Relaxed structures: Li2BaGeO4

The amount of Ga in Li2BaGeO4 was varied, by putting it in place of one Ge atom in cells of 64 and 32 atoms. In each cell the atoms and the lattice relaxed.

Ga substituting for Ge in Li2BaGeO4 (I-42m), 12.5% Ga, spin-polarized, relaxed in r2SCAN:
{"group": "I-42m", "cell": {"a": 10.768, "c": 14.341}, "sites": [["Ba", "4d", 0, 0.5, 0.25], ["Ba", "4e", 0, 0, 0.2502], ["Ba", "8i", 0.2477, 0.2477, 0.9984], ["Ga", "2a", 0, 0, 0], ["Ge", "2b", 0, 0, 0.5], ["Ge", "4c", 0, 0.5, 0], ["Ge", "8i", 0.2495, 0.2495, 0.2498], ["Li", "16j", 0.0006, 0.2491, 0.8736], ["Li", "16j", 0.001, 0.2507, 0.6243], ["O", "8i", 0.0934, 0.0934, 0.4267], ["O", "8i", 0.0952, 0.0952, 0.9196], ["O", "8i", 0.1569, 0.1569, 0.1754], ["O", "8i", 0.1573, 0.1573, 0.6758], ["O", "16j", 0.0931, 0.4067, 0.0737], ["O", "16j", 0.1552, 0.3418, 0.3233]]}

Ga substituting for Ge in Li2BaGeO4 (I-42m), 12.5% Ga, spin-polarized, relaxed in PBEsol:
{"group": "I-42m", "cell": {"a": 10.735, "c": 14.211}, "sites": [["Ba", "4d", 0, 0.5, 0.25], ["Ba", "4e", 0, 0, 0.2487], ["Ba", "8i", 0.2476, 0.2476, 0.9986], ["Ga", "2a", 0, 0, 0], ["Ge", "2b", 0, 0, 0.5], ["Ge", "4c", 0, 0.5, 0], ["Ge", "8i", 0.2496, 0.2496, 0.2501], ["Li", "16j", 0.0008, 0.2503, 0.6244], ["Li", "16j", 0.001, 0.2491, 0.8742], ["O", "8i", 0.0943, 0.0943, 0.4259], ["O", "8i", 0.0965, 0.0965, 0.9194], ["O", "8i", 0.1561, 0.1561, 0.6755], ["O", "8i", 0.1563, 0.1563, 0.1746], ["O", "16j", 0.094, 0.4058, 0.0745], ["O", "16j", 0.1541, 0.3426, 0.3241]]}

Ga substituting for Ge in Li2BaGeO4 (I-42m), 25% Ga, spin-polarized, relaxed in r2SCAN:
{"group": "I-4m2", "cell": {"a": 7.605, "c": 14.37}, "sites": [["Ba", "4e", 0, 0, 0.25], ["Ba", "4f", 0, 0.5, 0.003], ["Ga", "2b", 0, 0, 0.5], ["Ge", "2a", 0, 0, 0], ["Ge", "2c", 0, 0.5, 0.25], ["Ge", "2d", 0, 0.5, 0.75], ["Li", "16j", 0.2495, 0.2498, 0.6257], ["O", "8i", 0, 0.1868, 0.9265], ["O", "8i", 0, 0.1918, 0.4208], ["O", "8i", 0, 0.3129, 0.1767], ["O", "8i", 0, 0.3142, 0.676]]}

Ga substituting for Ge in Li2BaGeO4 (I-42m), 25% Ga, spin-polarized, relaxed in PBEsol:
{"group": "I-4m2", "cell": {"a": 7.584, "c": 14.226}, "sites": [["Ba", "4e", 0, 0, 0.2511], ["Ba", "4f", 0, 0.5, 0.003], ["Ga", "2b", 0, 0, 0.5], ["Ge", "2a", 0, 0, 0], ["Ge", "2c", 0, 0.5, 0.25], ["Ge", "2d", 0, 0.5, 0.75], ["Li", "16j", 0.2491, 0.2495, 0.3749], ["O", "8i", 0, 0.1885, 0.9257], ["O", "8i", 0, 0.1943, 0.4204], ["O", "8i", 0, 0.3107, 0.1762], ["O", "8i", 0, 0.3124, 0.6752]]}
